Relaxed crystal structures

CaLaAlGeN4 (I-4), relaxed in HSE06:
{"group": "I-4", "cell": {"a": 5.497, "c": 7.155}, "sites": [["Al", "2a", 0, 0, 0], ["Ca", "2b", 0, 0, 0.5], ["Ge", "2c", 0, 0.5, 0.25], ["La", "2d", 0, 0.5, 0.75], ["N", "8g", 0.1692, 0.2589, 0.1172]]}

SrLaAlGeN4 (I-4), relaxed in HSE06:
{"group": "I-4", "cell": {"a": 5.58, "c": 7.235}, "sites": [["Al", "2a", 0, 0, 0], ["Sr", "2b", 0, 0, 0.5], ["Ge", "2c", 0, 0.5, 0.25], ["La", "2d", 0, 0.5, 0.75], ["N", "8g", 0.1605, 0.2495, 0.1261]]}

CaLaAlSiN4 (I-4), relaxed in HSE06:
{"group": "I-4", "cell": {"a": 5.413, "c": 7.054}, "sites": [["Al", "2a", 0, 0, 0], ["Ca", "2b", 0, 0, 0.5], ["Si", "2c", 0, 0.5, 0.25], ["La", "2d", 0, 0.5, 0.75], ["N", "8g", 0.1575, 0.2685, 0.1217]]}

CaLaAlGeN4 (P21), relaxed in HSE06:
{"group": "P2_1", "cell": {"a": 5.452, "b": 7.214, "c": 5.485, "beta": 90.18}, "sites": [["La", "2a", 0.204, 0.375, 0.752], ["Ca", "2a", 0.7051, 0.1236, 0.7499], ["Al", "2a", 0.2491, 0.8749, 0.7699], ["Ge", "2a", 0.7474, 0.6267, 0.7303], ["N", "2a", 0.0197, 0.7123, 0.9124], ["N", "2a", 0.5213, 0.7866, 0.5881], ["N", "2a", 0.5848, 0.4751, 0.9532], ["N", "2a", 0.0845, 0.0304, 0.5438]]}

LiLaMgAlN3 (C2/m), relaxed in HSE06:
{"group": "C2/m", "cell": {"a": 5.694, "b": 10.238, "c": 6.223, "beta": 95.79}, "sites": [["La", "4g", 0, 0.3244, 0], ["Mg", "4h", 0, 0.2374, 0.5], ["Al", "4i", 0.118, 0, 0.1858], ["Li", "4i", 0.6948, 0, 0.4234], ["N", "4i", 0.7839, 0, 0.1079], ["N", "8j", 0.2454, 0.1515, 0.3116]]}

CaLaAlSiN4 (P21), relaxed in HSE06:
{"group": "P2_1", "cell": {"a": 5.34, "b": 7.24, "c": 5.362, "beta": 90.75}, "sites": [["La", "2a", 0.2027, 0.375, 0.7638], ["Ca", "2a", 0.7033, 0.1255, 0.7372], ["Al", "2a", 0.2557, 0.8754, 0.7759], ["Si", "2a", 0.7576, 0.6287, 0.725], ["N", "2a", 0.023, 0.704, 0.9], ["N", "2a", 0.5461, 0.7918, 0.6095], ["N", "2a", 0.6033, 0.4809, 0.9309], ["N", "2a", 0.0984, 0.0338, 0.5413]]}

SrLa2AlO4N (I4/mcm), relaxed in HSE06:
{"group": "I4/mcm", "cell": {"a": 6.91, "c": 11.13}, "sites": [["Sr", "4a", 0, 0, 0.25], ["La", "8h", 0.1846, 0.6846, 0], ["Al", "4b", 0, 0.5, 0.25], ["N", "4c", 0, 0, 0], ["O", "16l", 0.1369, 0.6369, 0.6484]]}

CaLaAlSiN4 (Pca21), relaxed in HSE06:
{"group": "Pca2_1", "cell": {"a": 10.456, "b": 5.272, "c": 15.19}, "sites": [["La", "4a", 0.981, 0.9683, 0.94], ["La", "4a", 0.2687, 0.5842, 0.1874], ["Ca", "4a", 0.0114, 0.4869, 0.0655], ["Ca", "4a", 0.7153, 0.9004, 0.8162], ["Al", "4a", 0.0127, 0.0015, 0.1922], ["Al", "4a", 0.7304, 0.4589, 0.9409], ["Si", "4a", 0.9875, 0.5063, 0.8135], ["Si", "4a", 0.2673, 0.0509, 0.0717], ["N", "4a", 0.2998, 0.3532, 0.0345], ["N", "4a", 0.6935, 0.1317, 0.9876], ["N", "4a", 0.4151, 0.898, 0.0935], ["N", "4a", 0.5678, 0.6033, 0.9087], ["N", "4a", 0.9555, 0.1851, 0.2915], ["N", "4a", 0.0213, 0.3424, 0.7166], ["N", "4a", 0.1864, 0.0616, 0.1716], ["N", "4a", 0.8249, 0.4937, 0.8373]]}

CaLaAlSiN4 (P21), relaxed in HSE06:
{"group": "P2_1", "cell": {"a": 5.677, "b": 7.347, "c": 5.604, "beta": 111.43}, "sites": [["La", "2a", 0.6606, 0.07, 0.0711], ["Ca", "2a", 0.3335, 0.8979, 0.4365], ["Al", "2a", 0.0955, 0.1278, 0.8404], ["Si", "2a", 0.8895, 0.8426, 0.6536], ["N", "2a", 0.2204, 0.8923, 0.8053], ["N", "2a", 0.7543, 0.0567, 0.6798], ["N", "2a", 0.1925, 0.1688, 0.1873], ["N", "2a", 0.8006, 0.805, 0.3282]]}

CaLaAlSiN4 (P21), relaxed in HSE06:
{"group": "P2_1", "cell": {"a": 5.652, "b": 5.289, "c": 7.088, "beta": 91.43}, "sites": [["Ca", "2a", 0.1292, 0, 0.3281], ["La", "2a", 0.2954, 0.5066, 0.0392], ["Al", "2a", 0.3484, 0.5278, 0.5159], ["Si", "2a", 0.1982, 0.0378, 0.7449], ["N", "2a", 0.0899, 0.5026, 0.3451], ["N", "2a", 0.2198, 0.9603, 0.9844], ["N", "2a", 0.2756, 0.3523, 0.7292], ["N", "2a", 0.3947, 0.8693, 0.5981]]}
